Relaxed crystal structures

La5GaSe4 (I4/m), relaxed in r2SCAN+rVV10:
{"group": "I4/m", "cell": {"a": 9.718, "c": 6.113}, "sites": [["La", "2a", 0, 0, 0], ["La", "8h", 0.2024, 0.4009, 0], ["Ga", "2b", 0, 0, 0.5], ["Se", "8h", 0.0999, 0.6986, 0]]}

Y5GaSe4 (I4/m), relaxed in r2SCAN+rVV10:
{"group": "I4/m", "cell": {"a": 9.161, "c": 5.768}, "sites": [["Y", "2a", 0, 0, 0], ["Y", "8h", 0.2081, 0.4025, 0], ["Ga", "2b", 0, 0, 0.5], ["Se", "8h", 0.0973, 0.6971, 0]]}

LaTh4GaAs4 (I4/m), relaxed in r2SCAN+rVV10:
{"group": "I4/m", "cell": {"a": 9.585, "c": 6.026}, "sites": [["La", "2a", 0, 0, 0], ["Th", "8h", 0.1999, 0.398, 0], ["Ga", "2b", 0, 0, 0.5], ["As", "8h", 0.1014, 0.6949, 0]]}

Nb2VGa2 (P4/mbm), relaxed in r2SCAN+rVV10:
{"group": "P4/mbm", "cell": {"a": 6.686, "c": 3.554}, "sites": [["V", "2a", 0, 0, 0], ["Nb", "4h", 0.1739, 0.6739, 0.5], ["Ga", "4g", 0.3709, 0.8709, 0]]}

TaNb2Ga2 (P4/mbm), relaxed in r2SCAN+rVV10:
{"group": "P4/mbm", "cell": {"a": 6.869, "c": 3.499}, "sites": [["Ta", "2a", 0, 0, 0], ["Nb", "4h", 0.1756, 0.6756, 0.5], ["Ga", "4g", 0.3743, 0.8743, 0]]}

Ta3GaAl (Cmmm), relaxed in r2SCAN+rVV10:
{"group": "Cmmm", "cell": {"a": 9.727, "b": 9.746, "c": 3.473}, "sites": [["Ta", "4e", 0.25, 0.25, 0], ["Ta", "4h", 0.3238, 0, 0.5], ["Ta", "4j", 0, 0.1739, 0.5], ["Ga", "4g", 0.1256, 0, 0], ["Al", "4i", 0, 0.3745, 0]]}

HfNbMoGa2 (Cmmm), relaxed in r2SCAN:
{"group": "Cmmm", "cell": {"a": 9.828, "b": 9.861, "c": 3.457}, "sites": [["Hf", "4e", 0.25, 0.25, 0], ["Mo", "4h", 0.327, 0, 0.5], ["Nb", "4j", 0, 0.1734, 0.5], ["Ga", "4g", 0.1275, 0, 0], ["Ga", "4i", 0, 0.3773, 0]]}

HfTa4WGa4 (P4/m), relaxed in r2SCAN+rVV10:
{"group": "P4/m", "cell": {"a": 6.868, "c": 3.473}, "sites": [["Hf", "1a", 0, 0, 0], ["W", "1c", 0.5, 0.5, 0], ["Ta", "4k", 0.1842, 0.6662, 0.5], ["Ga", "4j", 0.3732, 0.8757, 0]]}

Ta6GaAl3 (Amm2), relaxed in r2SCAN:
{"group": "Amm2", "cell": {"a": 3.479, "b": 9.788, "c": 9.768}, "sites": [["Ta", "4d", 0, 0.2493, 0.25], ["Ta", "2b", 0.5, 0, 0.324], ["Ta", "2b", 0.5, 0, 0.6751], ["Ta", "4e", 0.5, 0.1745, 0], ["Ga", "2a", 0, 0, 0.1251], ["Al", "2a", 0, 0, 0.8748], ["Al", "4d", 0, 0.3746, 0.0003]]}

Ta2Nb4GaAl3 (Amm2), relaxed in r2SCAN+rVV10:
{"group": "Amm2", "cell": {"a": 3.479, "b": 9.821, "c": 9.811}, "sites": [["Ta", "4d", 0, 0.249, 0.25], ["Nb", "2b", 0.5, 0, 0.3238], ["Nb", "2b", 0.5, 0, 0.6754], ["Nb", "4e", 0.5, 0.1746, 0.0004], ["Ga", "2a", 0, 0, 0.1252], ["Al", "2a", 0, 0, 0.8749], ["Al", "4d", 0, 0.3745, 0.0005]]}

Ta2MoZnGa (Cmmm), relaxed in r2SCAN+rVV10:
{"group": "Cmmm", "cell": {"a": 9.598, "b": 9.589, "c": 3.412}, "sites": [["Ta", "4e", 0.25, 0.25, 0], ["Mo", "4h", 0.3226, 0, 0.5], ["Ta", "4j", 0, 0.1768, 0.5], ["Ga", "4g", 0.1276, 0, 0], ["Zn", "4i", 0, 0.379, 0]]}

Ta2Nb4GaAl3 (P21), relaxed in r2SCAN+rVV10:
{"group": "P2_1", "cell": {"a": 6.928, "b": 6.937, "c": 6.928, "beta": 89.94}, "sites": [["Ga", "2a", 0.0653, 0.064, 0.8152], ["Al", "2a", 0.4331, 0.9335, 0.3157], ["Al", "2a", 0.8163, 0.3146, 0.934], ["Al", "2a", 0.685, 0.6836, 0.433], ["Nb", "2a", 0.1238, 0.2039, 0.2073], ["Nb", "2a", 0.3737, 0.7933, 0.7063], ["Ta", "2a", 0.4562, 0.126, 0.9567], ["Ta", "2a", 0.9556, 0.3755, 0.5446], ["Nb", "2a", 0.2077, 0.4538, 0.8768], ["Nb", "2a", 0.7062, 0.0438, 0.6244]]}

Ta2Nb4GaAl3 (Immm), relaxed in r2SCAN+rVV10:
{"group": "Immm", "cell": {"a": 9.819, "b": 9.817, "c": 6.959}, "sites": [["Ta", "8n", 0.2498, 0.2501, 0], ["Nb", "8m", 0.3245, 0, 0.2497], ["Nb", "8l", 0, 0.1742, 0.2499], ["Ga", "4e", 0.1257, 0, 0], ["Al", "4f", 0.3743, 0.5, 0], ["Al", "4g", 0, 0.3743, 0], ["Al", "4h", 0, 0.3743, 0.5]]}
